Relaxed structures: P21/m ZrS3(001) on R-3m GeSb2Te4(0001)

4 cells of ZrS3(001) on 5 of GeSb2Te4(0001), with [010] along [10-10]; the film is strained by +3.5% and +1.4% in the plane and −1.2% along its normal. The learned potential PET-MAD placed the film on the substrate, for up to three pairs of terminations. DFT then relaxed up to 6 Å on each side of the interface, with the rest of the substrate held and the rest of the film rigid, and the same atoms of each slab alone.

The strained slab of P21/m ZrS3(001) alone (72 S and 24 Zr atoms), relaxed in r2SCAN+rVV10:
96
Lattice="0 7.3783 0 -10.6496 -3.6891 0 0 0 38.4" pbc="T T F"
S -9.655 -0.585 7.46
S -7.585 -0.588 7.457
S -4.33 -0.585 7.46
S -2.26 -0.588 7.457
S -9.655 3.104 7.459
S -7.585 3.101 7.456
S -4.33 3.104 7.46
S -2.26 3.101 7.457
Zr -8.618 -2.431 9.014
Zr -8.618 1.258 9.014
Zr -3.294 1.258 9.014
Zr -3.294 4.948 9.014
S -5.957 1.258 9.867
S -0.632 1.258 9.867
S -5.957 4.947 9.867
S -0.633 4.947 9.867
S -8.619 -0.586 10.862
S -3.294 -0.586 10.862
S -8.619 3.103 10.862
S -3.294 3.103 10.862
Zr -5.958 -0.587 11.714
Zr -5.958 3.102 11.714
Zr -0.633 3.102 11.714
Zr -0.633 6.791 11.714
S -10.244 -2.439 13.262
S -6.987 -2.419 13.274
S -10.244 1.251 13.262
S -6.987 1.271 13.274
S -4.919 1.251 13.262
S -1.663 1.27 13.274
S -4.919 4.94 13.262
S -1.663 4.96 13.274
S -8.802 -0.596 16.281
S -5.545 -0.583 16.304
S -3.477 -0.596 16.281
S -8.802 3.093 16.281
S -5.545 3.106 16.304
S -3.477 3.093 16.281
S -0.22 3.106 16.304
S -0.22 6.795 16.304
Zr -9.828 -2.434 17.848
Zr -9.828 1.255 17.848
Zr -4.503 1.255 17.848
Zr -4.503 4.944 17.848
S -7.165 -2.431 18.704
S -7.165 1.258 18.704
S -1.841 1.258 18.704
S -1.841 4.947 18.704
S -9.827 -0.589 19.695
S -4.503 -0.589 19.695
S -9.827 3.1 19.695
S -4.503 3.1 19.695
Zr -7.165 -0.587 20.553
Zr -1.84 -0.587 20.553
Zr -7.165 3.102 20.553
Zr -1.84 3.102 20.553
S -8.194 -2.419 22.112
S -8.194 1.27 22.112
S -6.126 1.251 22.101
S -2.869 1.27 22.112
S -0.801 1.251 22.101
S -6.126 4.94 22.101
S -0.801 4.94 22.101
S -2.869 4.96 22.112
S -10.009 -0.596 25.12
S -6.752 -0.583 25.143
S -4.684 -0.596 25.12
S -10.009 3.093 25.12
S -6.752 3.106 25.143
S -4.684 3.093 25.12
S -1.427 3.106 25.143
S -1.427 6.795 25.143
Zr -5.71 1.255 26.687
Zr -0.385 1.255 26.687
Zr -5.71 4.944 26.687
Zr -0.385 4.944 26.687
S -8.369 -2.437 27.554
S -8.369 1.252 27.554
S -3.044 1.252 27.554
S -3.044 4.941 27.554
S -5.707 -0.59 28.526
S -5.707 3.099 28.526
S -0.382 3.099 28.526
S -0.382 6.788 28.526
Zr -8.369 -0.591 29.398
Zr -3.045 -0.591 29.398
Zr -8.369 3.098 29.398
Zr -3.045 3.098 29.398
S -9.407 -2.431 30.952
S -7.339 -2.443 30.959
S -7.339 1.246 30.959
S -2.015 1.246 30.959
S -9.407 1.258 30.952
S -4.082 1.258 30.952
S -4.082 4.947 30.952
S -2.015 4.935 30.959
